Relaxed structures from a DFT study of these cases:
- bulk tetragonal (P42/nmc) Hf0.5Zr0.5O2; ordered alloy, clamped to the polar phase's lattice in its (100) plane, pseudocubic indices, fourfold axis in the plane along the polar phase's long axis
- bulk bcc W; stress-free
- a shorted capacitor of tetragonal (P42/nmc) Hf0.5Zr0.5O2 (100) between W(110) electrodes; 8 cation planes thick, ordered alloy, clamped to the polar phase's lattice, pseudocubic indices, fourfold axis in the plane along the polar phase's long axis, bcc W strained to fit the film, abrupt single-domain model

They can include metastable forms, forms that only their symmetry keeps from distorting, and reference structures, such as a clean host or a free molecule. Many lattices were held, and may come from another functional. Learned potentials proposed many of the starting structures, and made any amorphous part.

A periodic stack of film and electrode (24 Hf, 96 O, 55 W and 24 Zr atoms), relaxed in r2SCAN+rVV10 with its third lattice vector free:
199
Lattice="5.2453 0 0 0.0046 15.1053 0 0.4551 6.1561 31.7032" pbc="T T T"
Hf 5.131 15.043 0.012
Zr 2.783 2.578 0.067
Hf 0.196 4.892 0.089
O 3.608 11.168 0.908
O 1.219 1.314 1.024
O 1.454 8.895 1.027
O 3.991 6.203 1.061
O 1.344 6.351 1.078
O 0.99 11.432 1.06
O 4.124 8.722 1.292
O 4.042 13.701 1.252
O 1.397 13.937 1.314
O 3.857 1.156 1.363
O 4.23 3.692 1.386
O 1.592 3.839 1.404
Zr 2.798 5.152 2.44
Hf 0.132 7.481 2.351
Zr 2.594 10.099 2.376
Hf 0.143 2.379 2.464
Hf 5.281 12.627 2.483
Zr 2.628 15.077 2.466
O 1.588 6.323 3.641
O 0.92 8.856 3.626
O 4.168 11.34 3.588
O 1.558 11.401 3.596
O 1.58 1.26 3.673
O 4.252 6.398 3.683
O 3.501 8.951 3.831
O 0.978 13.86 3.813
O 3.646 13.915 3.799
O 4.206 1.402 3.852
O 0.841 3.666 3.911
O 3.463 4.016 3.972
Hf 5.101 10.046 4.937
Zr 2.532 2.551 5.031
Hf 5.117 5.009 5.039
Zr 2.546 7.579 4.991
Zr 2.521 12.609 4.987
Hf 5.138 15.117 5.044
O 0.925 11.363 6.139
O 0.973 1.275 6.245
O 0.962 6.309 6.242
O 1.465 8.833 6.213
O 3.577 11.295 6.164
O 3.606 1.275 6.308
O 3.588 6.303 6.251
O 4.129 8.809 6.285
O 1.502 13.845 6.296
O 4.128 13.848 6.29
O 1.501 3.761 6.392
O 4.142 3.812 6.404
Hf 5.174 7.543 7.515
Zr 2.544 10.072 7.484
Hf 5.207 12.578 7.501
Zr 2.557 15.115 7.534
Hf 5.21 2.503 7.556
Zr 2.554 5.058 7.561
O 4.139 11.322 8.718
O 1.508 11.381 8.671
O 1.463 6.304 8.813
O 4.123 6.335 8.807
O 0.923 8.832 8.772
O 3.541 8.841 8.822
O 0.938 13.858 8.794
O 3.585 13.871 8.801
O 1.5 16.385 8.772
O 4.129 16.406 8.821
O 0.901 3.756 8.915
O 3.536 3.867 8.939
Hf 5.094 10.055 10.039
Zr 2.514 12.593 10.023
Hf 5.134 15.094 10.045
Zr 2.507 2.518 10.087
Hf 5.097 5.048 10.095
Zr 2.505 7.567 10.071
O 0.916 11.334 11.206
O 3.559 11.3 11.238
O 3.55 6.307 11.342
O 1.447 8.789 11.344
O 1.479 13.828 11.326
O 4.125 13.833 11.29
O 0.949 16.352 11.284
O 3.604 16.374 11.323
O 0.929 6.259 11.384
O 4.101 8.811 11.361
O 1.521 3.717 11.47
O 4.148 3.83 11.469
Zr 2.554 15.09 12.541
Hf 5.223 2.499 12.594
Hf 5.138 7.539 12.599
Zr 2.528 10.094 12.562
Hf 5.177 12.563 12.57
Zr 2.548 5.051 12.659
O 4.183 11.216 13.739
O 1.56 11.478 13.651
O 3.562 13.781 13.755
O 1.499 16.397 13.768
O 4.105 16.372 13.83
O 1.427 6.278 13.946
O 4.102 6.291 13.86
O 0.86 8.83 13.897
O 3.464 8.785 13.932
O 0.921 13.878 13.877
O 0.89 3.733 14.008
O 3.535 3.859 14.054
Hf 4.923 9.942 15.15
Zr 2.425 12.659 15.093
Hf 5.123 15.133 15.081
Zr 2.508 17.573 15.138
Hf 5.087 5.037 15.181
Zr 2.414 7.552 15.203
O 0.91 11.186 16.181
O 3.991 13.898 16.224
O 3.542 11.377 16.263
O 1.115 16.208 16.27
O 3.642 6.361 16.36
O 3.754 16.463 16.359
O 1.185 8.666 16.491
O 3.832 8.858 16.549
O 1.338 13.706 16.546
O 1.538 3.576 16.615
O 1.027 6.129 16.552
O 4.189 3.877 16.654
Hf 5.007 12.466 17.428
Zr 2.594 5.028 17.649
Hf 5.074 7.486 17.624
Zr 2.321 10.116 17.59
Zr 2.653 15.095 17.619
Hf 5.288 17.466 17.591
O 1.406 11.822 18.569
O 3.559 13.379 18.585
O 4.517 15.768 18.602
O 4.044 10.835 18.678
O 1.782 16.706 18.668
O 4.416 5.772 18.779
W 1.044 5.84 20.171
W 3.502 7.199 20.196
W 0.753 8.523 20.236
W 5.463 11.17 20.223
W 2.352 12.829 20.181
W 4.714 14.217 20.18
W 1.58 18.197 20.209
W 3.906 4.367 20.285
W 3.135 9.776 20.298
W 1.837 15.426 20.402
W 4.358 16.89 20.404
W 3.901 12.003 22.346
W 2.484 5.138 22.404
W 4.887 6.503 22.418
W 2.023 7.854 22.447
W 1.556 10.629 22.428
W 0.994 13.336 22.431
W 3.395 14.733 22.445
W 5.344 18.887 22.448
W 4.42 9.23 22.452
W 0.523 16.124 22.488
W 2.911 17.499 22.476
W 1.059 5.821 24.634
W 2.954 9.943 24.639
W 2.451 12.685 24.634
W 4.827 14.05 24.643
W 3.915 19.547 24.62
W 3.441 7.187 24.651
W 0.576 8.552 24.663
W 5.317 11.294 24.658
W 1.968 15.418 24.666
W 4.359 16.794 24.679
W 1.517 18.174 24.651
W 1.014 13.382 26.848
W 5.362 18.844 26.821
W 2.504 20.221 26.818
W 4.875 6.5 26.855
W 2.036 7.903 26.861
W 4.383 9.232 26.946
W 1.475 10.608 26.871
W 3.862 12.001 26.851
W 3.386 14.732 26.878
W 0.544 16.1 26.894
W 2.935 17.456 26.856
W 1.182 5.811 28.881
W 3.911 19.448 28.904
W 2.837 10.023 29.05
W 5.149 11.473 29.012
W 4.357 16.872 29.012
W 3.556 7.051 29.131
W 0.677 8.419 29.105
W 2.262 12.732 29.055
W 4.772 14.044 29.099
W 1.967 15.402 29.128
W 1.442 18.145 29.091
O 3.877 15.468 30.53
O 4.23 10.432 30.643
O 1.186 19.64 30.627
O 4.779 7.809 30.728
O 1.561 9.47 30.708
O 3.755 20.579 30.702
Zr 3.169 13.726 31.632
Zr 2.944 18.834 31.647
Hf 5.628 16.177 31.693
